Relaxed structures from a DFT study of an adlayer of HCOO on Co(0001)

They can include metastable forms and reference structures, such as a clean host or a free molecule. Learned potentials proposed many of the starting structures, and made any amorphous part.

A slab (CCo64HO2, net moment 104.1 μB), relaxed in rev-vdW-DF2 with the first 32 atoms held:
68
Lattice="9.913 0 0 -4.9565 8.5849 0 0 0 22.5" pbc="T T F"
Co 0 1.431 6
Co 2.478 1.431 6
Co 4.957 1.431 6
Co 7.435 1.431 6
Co -1.239 3.577 6
Co 1.239 3.577 6
Co 3.717 3.577 6
Co 6.196 3.577 6
Co -2.478 5.723 6
Co 0 5.723 6
Co 2.478 5.723 6
Co 4.957 5.723 6
Co -3.717 7.87 6
Co -1.239 7.87 6
Co 1.239 7.87 6
Co 3.717 7.87 6
Co 1.239 0.715 8.001
Co 3.717 0.715 8.001
Co 6.196 0.715 8.001
Co 8.674 0.715 8.001
Co 0 2.862 8.001
Co 2.478 2.862 8.001
Co 4.957 2.862 8.001
Co 7.435 2.862 8.001
Co -1.239 5.008 8.001
Co 1.239 5.008 8.001
Co 3.717 5.008 8.001
Co 6.196 5.008 8.001
Co -2.478 7.154 8.001
Co 0 7.154 8.001
Co 2.478 7.154 8.001
Co 4.957 7.154 8.001
Co 0.008 1.443 10.047
Co 2.488 1.425 10.033
Co 4.966 1.426 10.035
Co 7.445 1.426 10.031
Co 3.725 3.573 10.033
Co 6.206 3.574 10.031
Co -2.455 5.708 10.05
Co 2.487 5.719 10.029
Co 4.967 5.72 10.036
Co -3.712 7.861 10.029
Co -1.231 7.865 10.033
Co 1.248 7.863 10.034
Co 3.727 7.865 10.036
Co -1.21 3.583 10.085
Co 1.234 3.56 10.051
Co -0.008 5.711 10.051
Co 1.274 5.019 11.95
Co 1.256 0.696 11.963
Co 3.728 0.714 11.977
Co 6.198 0.708 11.976
Co 8.671 0.694 11.966
Co 7.412 2.842 11.952
Co 2.505 2.856 11.969
Co 4.958 2.856 11.976
Co 3.725 5.006 11.976
Co 6.18 5.005 11.969
Co 4.96 7.149 11.977
Co -2.482 7.168 11.964
Co 0.014 7.166 11.967
Co 2.486 7.152 11.977
Co 0.018 2.836 12.089
Co -1.249 5.026 12.09
O -0.071 2.937 14.057
O -1.206 4.894 14.057
C -0.637 3.916 14.628
H -0.635 3.918 15.733

A slab (CCo64HO2, net moment 104.1 μB), relaxed in rev-vdW-DF2 with the first 32 atoms held:
68
Lattice="9.913 0 0 -4.9565 8.5849 0 0 0 22.5" pbc="T T F"
Co 0 1.431 6
Co 2.478 1.431 6
Co 4.957 1.431 6
Co 7.435 1.431 6
Co -1.239 3.577 6
Co 1.239 3.577 6
Co 3.717 3.577 6
Co 6.196 3.577 6
Co -2.478 5.723 6
Co 0 5.723 6
Co 2.478 5.723 6
Co 4.957 5.723 6
Co -3.717 7.87 6
Co -1.239 7.87 6
Co 1.239 7.87 6
Co 3.717 7.87 6
Co 1.239 0.715 8.001
Co 3.717 0.715 8.001
Co 6.196 0.715 8.001
Co 8.674 0.715 8.001
Co 0 2.862 8.001
Co 2.478 2.862 8.001
Co 4.957 2.862 8.001
Co 7.435 2.862 8.001
Co -1.239 5.008 8.001
Co 1.239 5.008 8.001
Co 3.717 5.008 8.001
Co 6.196 5.008 8.001
Co -2.478 7.154 8.001
Co 0 7.154 8.001
Co 2.478 7.154 8.001
Co 4.957 7.154 8.001
Co 2.487 1.427 10.029
Co 4.967 1.427 10.036
Co 7.458 1.416 10.05
Co -1.231 3.573 10.033
Co 1.247 3.57 10.033
Co 3.727 3.573 10.036
Co 6.2 3.569 10.029
Co -2.468 5.717 10.032
Co 0.009 5.719 10.035
Co 2.488 5.718 10.031
Co 4.965 5.736 10.047
Co -1.232 7.866 10.033
Co 1.249 7.867 10.031
Co -0.008 1.418 10.051
Co -3.723 7.853 10.051
Co 3.746 7.876 10.086
Co 1.273 0.727 11.95
Co 3.724 0.714 11.976
Co 6.179 0.713 11.969
Co 0.014 2.874 11.967
Co 2.485 2.86 11.977
Co 4.96 2.857 11.977
Co 7.431 2.875 11.964
Co -1.228 5.006 11.976
Co 1.241 5.001 11.976
Co 3.714 4.986 11.966
Co 6.212 4.989 11.963
Co -2.452 7.149 11.968
Co 0.001 7.149 11.976
Co 2.455 7.135 11.952
Co 8.664 0.735 12.09
Co 4.974 7.128 12.09
O 8.703 0.601 14.058
O 4.882 7.228 14.058
C 4.312 8.206 14.628
H 4.307 8.203 15.733

A slab (CCo64HO2, net moment 104.1 μB), relaxed in rev-vdW-DF2 with the first 32 atoms held:
68
Lattice="9.913 0 0 -4.9565 8.5849 0 0 0 22.5" pbc="T T F"
Co 0 1.431 6
Co 2.478 1.431 6
Co 4.957 1.431 6
Co 7.435 1.431 6
Co -1.239 3.577 6
Co 1.239 3.577 6
Co 3.717 3.577 6
Co 6.196 3.577 6
Co -2.478 5.723 6
Co 0 5.723 6
Co 2.478 5.723 6
Co 4.957 5.723 6
Co -3.717 7.87 6
Co -1.239 7.87 6
Co 1.239 7.87 6
Co 3.717 7.87 6
Co 1.239 0.715 8.001
Co 3.717 0.715 8.001
Co 6.196 0.715 8.001
Co 8.674 0.715 8.001
Co 0 2.862 8.001
Co 2.478 2.862 8.001
Co 4.957 2.862 8.001
Co 7.435 2.862 8.001
Co -1.239 5.008 8.001
Co 1.239 5.008 8.001
Co 3.717 5.008 8.001
Co 6.196 5.008 8.001
Co -2.478 7.154 8.001
Co 0 7.154 8.001
Co 2.478 7.154 8.001
Co 4.957 7.154 8.001
Co 0.01 1.427 10.035
Co 2.484 1.423 10.029
Co 4.965 1.427 10.033
Co 7.444 1.425 10.033
Co -1.228 3.573 10.031
Co 1.248 3.59 10.047
Co 3.728 3.571 10.032
Co 6.205 3.573 10.035
Co -2.468 5.721 10.032
Co 4.965 5.72 10.033
Co -3.706 7.867 10.036
Co -1.216 7.855 10.05
Co 3.727 7.866 10.028
Co 0.03 5.73 10.086
Co 2.474 5.707 10.051
Co 1.231 7.857 10.051
Co 2.514 7.167 11.949
Co 1.244 0.712 11.977
Co 3.715 0.73 11.964
Co 6.211 0.729 11.966
Co 8.683 0.715 11.977
Co -0.002 2.841 11.966
Co 2.496 2.843 11.963
Co 4.968 2.861 11.976
Co 7.438 2.856 11.976
Co -1.261 4.989 11.953
Co 3.745 5.003 11.968
Co 6.198 5.003 11.976
Co -2.493 7.153 11.969
Co 4.965 7.153 11.976
Co 1.259 4.983 12.09
Co -0.008 7.174 12.09
O 1.184 5.092 14.058
O 0.047 7.049 14.058
C 0.621 6.074 14.628
H 0.631 6.08 15.733

A slab (C2Co64H2O4, net moment 104.3 μB), relaxed in rev-vdW-DF2 with the first 32 atoms held:
72
Lattice="9.913 0 0 -4.9565 8.5849 0 0 0 22.5" pbc="T T F"
Co 0 1.431 6
Co 2.478 1.431 6
Co 4.957 1.431 6
Co 7.435 1.431 6
Co -1.239 3.577 6
Co 1.239 3.577 6
Co 3.717 3.577 6
Co 6.196 3.577 6
Co -2.478 5.723 6
Co 0 5.723 6
Co 2.478 5.723 6
Co 4.957 5.723 6
Co -3.717 7.87 6
Co -1.239 7.87 6
Co 1.239 7.87 6
Co 3.717 7.87 6
Co 1.239 0.715 8.001
Co 3.717 0.715 8.001
Co 6.196 0.715 8.001
Co 8.674 0.715 8.001
Co 0 2.862 8.001
Co 2.478 2.862 8.001
Co 4.957 2.862 8.001
Co 7.435 2.862 8.001
Co -1.239 5.008 8.001
Co 1.239 5.008 8.001
Co 3.717 5.008 8.001
Co 6.196 5.008 8.001
Co -2.478 7.154 8.001
Co 0 7.154 8.001
Co 2.478 7.154 8.001
Co 4.957 7.154 8.001
Co 0.008 1.446 10.04
Co 2.5 1.418 10.04
Co 4.945 1.421 10.044
Co 7.443 1.43 10.018
Co 1.229 3.563 10.04
Co 3.722 3.577 10.024
Co 6.203 3.575 10.023
Co -2.457 5.711 10.041
Co 2.483 5.721 10.022
Co 4.964 5.722 10.03
Co -3.713 7.866 10.018
Co 1.232 7.853 10.041
Co 3.724 7.87 10.026
Co -1.21 3.586 10.076
Co -0.015 5.733 10.065
Co -1.214 7.878 10.079
Co 1.232 0.696 11.947
Co 6.224 0.726 11.939
Co 7.413 2.846 11.943
Co 2.495 2.878 11.947
Co 1.275 5.01 11.939
Co -2.502 7.149 11.94
Co 8.672 0.701 11.957
Co 4.964 2.873 11.958
Co 3.726 5.011 11.969
Co 6.169 5.006 11.961
Co 2.511 7.152 11.96
Co 4.957 7.151 11.968
Co 3.705 0.738 12.083
Co 0.021 2.837 12.08
Co -1.271 5.001 12.07
Co 0.037 7.158 12.074
O -0.025 2.955 14.049
O -1.34 4.796 14.036
O 0.087 7.351 14.041
O 3.733 0.61 14.052
C -0.683 3.88 14.612
C -0.556 8.277 14.616
H -0.687 3.883 15.718
H -0.532 8.289 15.722

A slab (C2Co64H2O4, net moment 104.4 μB), relaxed in rev-vdW-DF2 with the first 32 atoms held:
72
Lattice="9.913 0 0 -4.9565 8.5849 0 0 0 22.5" pbc="T T F"
Co 0 1.431 6
Co 2.478 1.431 6
Co 4.957 1.431 6
Co 7.435 1.431 6
Co -1.239 3.577 6
Co 1.239 3.577 6
Co 3.717 3.577 6
Co 6.196 3.577 6
Co -2.478 5.723 6
Co 0 5.723 6
Co 2.478 5.723 6
Co 4.957 5.723 6
Co -3.717 7.87 6
Co -1.239 7.87 6
Co 1.239 7.87 6
Co 3.717 7.87 6
Co 1.239 0.715 8.001
Co 3.717 0.715 8.001
Co 6.196 0.715 8.001
Co 8.674 0.715 8.001
Co 0 2.862 8.001
Co 2.478 2.862 8.001
Co 4.957 2.862 8.001
Co 7.435 2.862 8.001
Co -1.239 5.008 8.001
Co 1.239 5.008 8.001
Co 3.717 5.008 8.001
Co 6.196 5.008 8.001
Co -2.478 7.154 8.001
Co 0 7.154 8.001
Co 2.478 7.154 8.001
Co 4.957 7.154 8.001
Co -0.008 1.42 10.04
Co 2.485 1.443 10.035
Co 4.967 1.426 10.028
Co 7.458 1.417 10.045
Co -1.232 3.576 10.023
Co 3.711 3.561 10.045
Co 6.198 3.571 10.022
Co -2.468 5.719 10.028
Co 0.023 5.709 10.045
Co 2.47 5.713 10.04
Co 4.963 5.736 10.035
Co -3.723 7.853 10.045
Co -1.237 7.863 10.022
Co 1.246 7.869 10.023
Co 1.266 3.584 10.077
Co 3.744 7.876 10.077
Co 1.261 0.704 11.932
Co -0.018 2.864 11.935
Co 3.739 4.997 11.932
Co 2.46 7.157 11.936
Co 3.734 0.697 11.957
Co 6.185 0.717 11.962
Co 4.976 2.854 11.962
Co 7.424 2.874 11.958
Co -1.25 5.009 11.962
Co 6.212 4.99 11.957
Co -2.458 7.146 11.962
Co -0.01 7.166 11.959
Co 8.665 0.734 12.086
Co 2.492 2.833 12.086
Co 1.231 5.026 12.087
Co 4.97 7.126 12.086
O 8.75 0.628 14.059
O 2.342 2.901 14.059
O 1.318 4.92 14.059
O 4.818 7.194 14.059
C 1.826 3.909 14.628
C 4.303 8.202 14.628
H 1.818 3.904 15.734
H 4.297 8.199 15.734

A slab (C2Co64H2O4, net moment 104.2 μB), relaxed in rev-vdW-DF2 with the first 32 atoms held:
72
Lattice="9.913 0 0 -4.9565 8.5849 0 0 0 22.5" pbc="T T F"
Co 0 1.431 6
Co 2.478 1.431 6
Co 4.957 1.431 6
Co 7.435 1.431 6
Co -1.239 3.577 6
Co 1.239 3.577 6
Co 3.717 3.577 6
Co 6.196 3.577 6
Co -2.478 5.723 6
Co 0 5.723 6
Co 2.478 5.723 6
Co 4.957 5.723 6
Co -3.717 7.87 6
Co -1.239 7.87 6
Co 1.239 7.87 6
Co 3.717 7.87 6
Co 1.239 0.715 8.001
Co 3.717 0.715 8.001
Co 6.196 0.715 8.001
Co 8.674 0.715 8.001
Co 0 2.862 8.001
Co 2.478 2.862 8.001
Co 4.957 2.862 8.001
Co 7.435 2.862 8.001
Co -1.239 5.008 8.001
Co 1.239 5.008 8.001
Co 3.717 5.008 8.001
Co 6.196 5.008 8.001
Co -2.478 7.154 8.001
Co 0 7.154 8.001
Co 2.478 7.154 8.001
Co 4.957 7.154 8.001
Co 0.007 1.428 10.027
Co 2.497 1.416 10.031
Co 4.945 1.421 10.041
Co 7.442 1.428 10.023
Co -1.232 3.578 10.028
Co 1.238 3.589 10.033
Co 3.728 3.592 10.039
Co 6.205 3.572 10.025
Co -2.467 5.725 10.021
Co 4.949 5.711 10.041
Co -3.711 7.865 10.024
Co 1.232 7.852 10.044
Co 3.722 7.864 10.023
Co 0.025 5.734 10.064
Co 2.486 5.696 10.078
Co -1.212 7.875 10.079
Co 6.229 0.734 11.941
Co 2.471 2.845 11.921
Co -2.5 7.14 11.947
Co 2.495 7.173 11.946
Co 1.219 0.709 11.958
Co 8.677 0.715 11.969
Co -0.014 2.838 11.957
Co 4.985 2.861 11.95
Co 7.444 2.858 11.969
Co -1.256 4.995 11.956
Co 6.219 5.003 11.957
Co 4.965 7.166 11.958
Co 3.7 0.741 12.069
Co 1.231 4.972 12.065
Co 3.755 5.009 12.082
Co 0.003 7.159 12.086
O 3.735 0.683 14.045
O 1.376 4.779 14.022
O 3.628 4.994 14.052
O -0.045 7.336 14.056
C 2.496 4.855 14.605
C -0.621 8.312 14.619
H 2.487 4.792 15.71
H -0.599 8.331 15.725

A slab (C2Co64H2O4, net moment 104.4 μB), relaxed in rev-vdW-DF2 with the first 32 atoms held:
72
Lattice="9.913 0 0 -4.9565 8.5849 0 0 0 22.5" pbc="T T F"
Co 0 1.431 6
Co 2.478 1.431 6
Co 4.957 1.431 6
Co 7.435 1.431 6
Co -1.239 3.577 6
Co 1.239 3.577 6
Co 3.717 3.577 6
Co 6.196 3.577 6
Co -2.478 5.723 6
Co 0 5.723 6
Co 2.478 5.723 6
Co 4.957 5.723 6
Co -3.717 7.87 6
Co -1.239 7.87 6
Co 1.239 7.87 6
Co 3.717 7.87 6
Co 1.239 0.715 8.001
Co 3.717 0.715 8.001
Co 6.196 0.715 8.001
Co 8.674 0.715 8.001
Co 0 2.862 8.001
Co 2.478 2.862 8.001
Co 4.957 2.862 8.001
Co 7.435 2.862 8.001
Co -1.239 5.008 8.001
Co 1.239 5.008 8.001
Co 3.717 5.008 8.001
Co 6.196 5.008 8.001
Co -2.478 7.154 8.001
Co 0 7.154 8.001
Co 2.478 7.154 8.001
Co 4.957 7.154 8.001
Co 0.007 1.446 10.04
Co 2.488 1.428 10.024
Co 7.43 1.415 10.039
Co 1.235 3.564 10.046
Co 3.738 3.565 10.042
Co 6.187 3.57 10.04
Co -2.457 5.709 10.043
Co -0.009 5.714 10.045
Co 2.481 5.718 10.016
Co 4.964 5.723 10.027
Co -3.713 7.864 10.024
Co -1.231 7.868 10.024
Co 1.246 7.882 10.04
Co 3.726 7.865 10.027
Co 4.985 1.44 10.081
Co -1.211 3.586 10.07
Co 3.701 0.701 11.948
Co 7.438 2.858 11.916
Co 1.267 5.018 11.944
Co 1.251 0.694 11.958
Co 8.691 0.69 11.95
Co 2.482 2.857 11.954
Co 3.712 5.024 11.957
Co 6.185 5.026 11.952
Co 2.493 7.136 11.958
Co -2.486 7.167 11.959
Co 0.002 7.151 11.95
Co 4.963 7.152 11.968
Co 6.212 0.691 12.088
Co 0.016 2.837 12.083
Co 4.945 2.882 12.085
Co -1.249 5.028 12.086
O 6.178 0.827 14.061
O 5.04 2.784 14.059
O -0.116 2.909 14.055
O -1.25 4.868 14.059
C 5.618 1.812 14.628
C -0.689 3.884 14.626
H 5.635 1.824 15.734
H -0.701 3.875 15.732

A slab (C3Co64H3O6, net moment 104.5 μB), relaxed in rev-vdW-DF2 with the first 32 atoms held:
76
Lattice="9.913 0 0 -4.9565 8.5849 0 0 0 22.5" pbc="T T F"
Co 0 1.431 6
Co 2.478 1.431 6
Co 4.957 1.431 6
Co 7.435 1.431 6
Co -1.239 3.577 6
Co 1.239 3.577 6
Co 3.717 3.577 6
Co 6.196 3.577 6
Co -2.478 5.723 6
Co 0 5.723 6
Co 2.478 5.723 6
Co 4.957 5.723 6
Co -3.717 7.87 6
Co -1.239 7.87 6
Co 1.239 7.87 6
Co 3.717 7.87 6
Co 1.239 0.715 8.001
Co 3.717 0.715 8.001
Co 6.196 0.715 8.001
Co 8.674 0.715 8.001
Co 0 2.862 8.001
Co 2.478 2.862 8.001
Co 4.957 2.862 8.001
Co 7.435 2.862 8.001
Co -1.239 5.008 8.001
Co 1.239 5.008 8.001
Co 3.717 5.008 8.001
Co 6.196 5.008 8.001
Co -2.478 7.154 8.001
Co 0 7.154 8.001
Co 2.478 7.154 8.001
Co 4.957 7.154 8.001
Co 2.494 1.421 10.031
Co 4.942 1.426 10.039
Co 7.451 1.423 10.027
Co 1.226 3.563 10.031
Co 3.72 3.581 10.018
Co 6.196 3.574 10.009
Co -2.46 5.713 10.031
Co 2.481 5.722 10.012
Co 4.961 5.742 10.036
Co -3.728 7.86 10.028
Co 1.231 7.857 10.029
Co -0.016 1.444 10.056
Co -1.216 3.588 10.068
Co -0.018 5.735 10.06
Co -1.217 7.881 10.069
Co 3.743 7.881 10.065
Co 1.245 0.717 11.922
Co 6.188 0.73 11.923
Co 2.499 2.879 11.941
Co 7.407 2.859 11.93
Co 1.267 5.006 11.931
Co 6.175 4.988 11.941
Co -2.48 7.146 11.923
Co 2.484 7.133 11.927
Co 4.958 2.872 11.951
Co 3.717 4.997 11.95
Co 3.698 0.737 12.079
Co 8.637 0.713 12.058
Co 0.035 2.863 12.063
Co -1.272 5.003 12.06
Co 4.977 7.136 12.074
Co 0.034 7.156 12.065
O 3.668 0.547 14.049
O 8.527 0.491 14.027
O 0.082 3.055 14.031
O -1.37 4.788 14.025
O 0.106 7.349 14.034
O 4.962 7.292 14.046
C -0.642 3.925 14.598
C -0.588 8.237 14.611
C 4.265 8.19 14.605
H -0.641 3.929 15.704
H -0.584 8.234 15.717
H 4.261 8.196 15.711

A slab (C3Co64H3O6, net moment 104.6 μB), relaxed in rev-vdW-DF2 with the first 32 atoms held:
76
Lattice="9.913 0 0 -4.9565 8.5849 0 0 0 22.5" pbc="T T F"
Co 0 1.431 6
Co 2.478 1.431 6
Co 4.957 1.431 6
Co 7.435 1.431 6
Co -1.239 3.577 6
Co 1.239 3.577 6
Co 3.717 3.577 6
Co 6.196 3.577 6
Co -2.478 5.723 6
Co 0 5.723 6
Co 2.478 5.723 6
Co 4.957 5.723 6
Co -3.717 7.87 6
Co -1.239 7.87 6
Co 1.239 7.87 6
Co 3.717 7.87 6
Co 1.239 0.715 8.001
Co 3.717 0.715 8.001
Co 6.196 0.715 8.001
Co 8.674 0.715 8.001
Co 0 2.862 8.001
Co 2.478 2.862 8.001
Co 4.957 2.862 8.001
Co 7.435 2.862 8.001
Co -1.239 5.008 8.001
Co 1.239 5.008 8.001
Co 3.717 5.008 8.001
Co 6.196 5.008 8.001
Co -2.478 7.154 8.001
Co 0 7.154 8.001
Co 2.478 7.154 8.001
Co 4.957 7.154 8.001
Co -0.012 1.422 10.029
Co 2.492 1.421 10.023
Co 4.946 1.423 10.036
Co 7.454 1.422 10.029
Co -1.237 3.599 10.036
Co 1.241 3.591 10.027
Co 3.724 3.578 10.018
Co 6.195 3.572 10.014
Co -2.454 5.713 10.036
Co 2.468 5.712 10.03
Co 4.962 5.742 10.033
Co -3.724 7.853 10.033
Co 1.233 7.857 10.031
Co 0.004 5.727 10.11
Co -1.217 7.876 10.067
Co 3.74 7.877 10.068
Co 1.243 0.718 11.921
Co 6.203 0.737 11.925
Co 0.006 2.834 11.916
Co 2.483 2.863 11.935
Co 4.965 2.87 11.949
Co 7.418 2.864 11.941
Co 3.737 4.99 11.943
Co 6.188 4.988 11.945
Co -2.478 7.14 11.932
Co 2.482 7.137 11.923
Co 3.691 0.748 12.059
Co 8.658 0.729 12.077
Co -1.26 4.983 12.078
Co 1.27 4.974 12.067
Co 4.973 7.131 12.077
Co 0.022 7.197 12.07
O 3.661 0.673 14.04
O -1.113 4.804 14.039
O 1.151 4.755 14.024
O 0.113 7.492 14.044
O 8.671 0.588 14.054
O 4.904 7.246 14.051
C 0.022 4.748 14.599
C 4.305 8.206 14.621
C -0.572 8.392 14.613
H 0.028 4.675 15.702
H 4.298 8.197 15.727
H -0.532 8.428 15.718

A slab (C3Co64H3O6, net moment 104.4 μB), relaxed in rev-vdW-DF2 with the first 32 atoms held:
76
Lattice="9.913 0 0 -4.9565 8.5849 0 0 0 22.5" pbc="T T F"
Co 0 1.431 6
Co 2.478 1.431 6
Co 4.957 1.431 6
Co 7.435 1.431 6
Co -1.239 3.577 6
Co 1.239 3.577 6
Co 3.717 3.577 6
Co 6.196 3.577 6
Co -2.478 5.723 6
Co 0 5.723 6
Co 2.478 5.723 6
Co 4.957 5.723 6
Co -3.717 7.87 6
Co -1.239 7.87 6
Co 1.239 7.87 6
Co 3.717 7.87 6
Co 1.239 0.715 8.001
Co 3.717 0.715 8.001
Co 6.196 0.715 8.001
Co 8.674 0.715 8.001
Co 0 2.862 8.001
Co 2.478 2.862 8.001
Co 4.957 2.862 8.001
Co 7.435 2.862 8.001
Co -1.239 5.008 8.001
Co 1.239 5.008 8.001
Co 3.717 5.008 8.001
Co 6.196 5.008 8.001
Co -2.478 7.154 8.001
Co 0 7.154 8.001
Co 2.478 7.154 8.001
Co 4.957 7.154 8.001
Co 0.005 1.45 10.032
Co 2.499 1.418 10.028
Co 4.941 1.424 10.038
Co 7.439 1.429 10.011
Co 1.226 3.564 10.032
Co 3.72 3.597 10.032
Co 6.198 3.574 10.011
Co -2.461 5.714 10.027
Co 2.494 5.711 10.033
Co -3.73 7.858 10.024
Co 1.23 7.856 10.029
Co 3.738 7.866 10.036
Co -1.214 3.588 10.07
Co -0.016 5.736 10.058
Co 4.94 5.735 10.073
Co -1.218 7.88 10.07
Co 1.237 0.715 11.929
Co 6.219 0.728 11.933
Co 8.661 0.72 11.943
Co 7.416 2.841 11.936
Co 2.483 2.863 11.931
Co 4.97 2.854 11.943
Co 1.249 5.008 11.925
Co 6.192 4.986 11.928
Co -2.481 7.149 11.922
Co 2.482 7.17 11.926
Co 3.703 0.736 12.073
Co 0.015 2.842 12.074
Co -1.272 5.001 12.062
Co 3.707 4.99 12.079
Co 0.034 7.158 12.067
Co 4.972 7.174 12.074
O 3.7 0.584 14.042
O -0.017 2.978 14.044
O -1.371 4.792 14.032
O 4.97 7.031 14.048
O 0.085 7.346 14.039
O 3.77 5.11 14.053
C -0.695 3.889 14.607
C 4.371 6.071 14.619
C -0.582 8.259 14.61
H -0.699 3.891 15.713
H 4.374 6.072 15.725
H -0.574 8.265 15.716

A slab (C3Co64H3O6, net moment 104.5 μB), relaxed in rev-vdW-DF2 with the first 32 atoms held:
76
Lattice="9.913 0 0 -4.9565 8.5849 0 0 0 22.5" pbc="T T F"
Co 0 1.431 6
Co 2.478 1.431 6
Co 4.957 1.431 6
Co 7.435 1.431 6
Co -1.239 3.577 6
Co 1.239 3.577 6
Co 3.717 3.577 6
Co 6.196 3.577 6
Co -2.478 5.723 6
Co 0 5.723 6
Co 2.478 5.723 6
Co 4.957 5.723 6
Co -3.717 7.87 6
Co -1.239 7.87 6
Co 1.239 7.87 6
Co 3.717 7.87 6
Co 1.239 0.715 8.001
Co 3.717 0.715 8.001
Co 6.196 0.715 8.001
Co 8.674 0.715 8.001
Co 0 2.862 8.001
Co 2.478 2.862 8.001
Co 4.957 2.862 8.001
Co 7.435 2.862 8.001
Co -1.239 5.008 8.001
Co 1.239 5.008 8.001
Co 3.717 5.008 8.001
Co 6.196 5.008 8.001
Co -2.478 7.154 8.001
Co 0 7.154 8.001
Co 2.478 7.154 8.001
Co 4.957 7.154 8.001
Co 0.019 1.419 10.027
Co 2.459 1.425 10.037
Co 4.953 1.446 10.032
Co 7.439 1.45 10.037
Co -1.259 3.566 10.027
Co 1.239 3.6 10.027
Co 3.731 3.566 10.03
Co -2.476 5.741 10.03
Co 0.014 5.709 10.037
Co 4.956 5.723 10.007
Co -1.251 7.859 10.032
Co 1.254 7.865 10.032
Co 3.7 7.863 10.03
Co 6.195 3.554 10.073
Co 2.458 5.734 10.073
Co -3.698 7.881 10.073
Co 3.73 0.716 11.929
Co 6.189 0.704 11.929
Co 8.672 0.717 11.934
Co 0 2.862 11.928
Co 2.477 2.86 11.934
Co -1.237 5.008 11.934
Co 3.731 5.008 11.927
Co 6.189 5.02 11.927
Co 4.949 7.143 11.927
Co -0.007 7.165 11.929
Co 1.227 0.732 12.075
Co 4.934 2.86 12.083
Co 7.456 2.864 12.076
Co 1.231 4.989 12.076
Co -2.466 7.136 12.083
Co 2.487 7.175 12.083
O 1.261 0.607 14.047
O 7.33 2.896 14.048
O 1.321 5.08 14.047
O 5.066 2.909 14.065
O 2.464 7.035 14.065
O -2.575 7.225 14.065
C 6.203 2.907 14.624
C 1.895 6.05 14.624
C -3.143 8.21 14.624
H 6.213 2.918 15.73
H 1.899 6.035 15.731
H -3.158 8.213 15.73

A slab (C4Co64H4O8, net moment 104.7 μB), relaxed in rev-vdW-DF2 with the first 32 atoms held:
80
Lattice="9.913 0 0 -4.9565 8.5849 0 0 0 22.5" pbc="T T F"
Co 0 1.431 6
Co 2.478 1.431 6
Co 4.957 1.431 6
Co 7.435 1.431 6
Co -1.239 3.577 6
Co 1.239 3.577 6
Co 3.717 3.577 6
Co 6.196 3.577 6
Co -2.478 5.723 6
Co 0 5.723 6
Co 2.478 5.723 6
Co 4.957 5.723 6
Co -3.717 7.87 6
Co -1.239 7.87 6
Co 1.239 7.87 6
Co 3.717 7.87 6
Co 1.239 0.715 8.001
Co 3.717 0.715 8.001
Co 6.196 0.715 8.001
Co 8.674 0.715 8.001
Co 0 2.862 8.001
Co 2.478 2.862 8.001
Co 4.957 2.862 8.001
Co 7.435 2.862 8.001
Co -1.239 5.008 8.001
Co 1.239 5.008 8.001
Co 3.717 5.008 8.001
Co 6.196 5.008 8.001
Co -2.478 7.154 8.001
Co 0 7.154 8.001
Co 2.478 7.154 8.001
Co 4.957 7.154 8.001
Co 2.489 1.423 10.02
Co 7.446 1.423 10.019
Co 1.224 3.567 10.017
Co 6.18 3.568 10.018
Co -2.467 5.716 10.02
Co 2.489 5.715 10.019
Co -3.733 7.86 10.018
Co 1.224 7.86 10.017
Co -0.021 1.447 10.051
Co 4.935 1.447 10.051
Co -1.219 3.591 10.057
Co 3.737 3.591 10.057
Co -0.021 5.739 10.051
Co 4.935 5.74 10.052
Co -1.219 7.884 10.058
Co 3.737 7.884 10.057
Co 1.233 0.716 11.913
Co 6.189 0.716 11.912
Co 2.48 2.857 11.912
Co 7.436 2.858 11.912
Co 1.233 5.008 11.912
Co 6.189 5.009 11.913
Co -2.477 7.15 11.913
Co 2.48 7.15 11.911
Co 8.636 0.716 12.05
Co 3.68 0.714 12.053
Co 0.033 2.865 12.054
Co 4.989 2.866 12.054
Co -1.276 5.008 12.051
Co 3.68 5.008 12.051
Co 0.033 7.157 12.052
Co 4.988 7.159 12.056
O 3.58 0.484 14.02
O 8.517 0.487 14.015
O 0.1 3.071 14.023
O 5.053 3.073 14.024
O -1.384 4.779 14.018
O 3.566 4.778 14.017
O 0.11 7.363 14.021
O 5.045 7.365 14.026
C -0.64 3.928 14.59
C 4.31 3.927 14.59
C -0.629 8.219 14.59
C 4.301 8.22 14.59
H -0.638 3.933 15.696
H 4.309 3.932 15.696
H -0.622 8.226 15.696
H 4.296 8.223 15.696
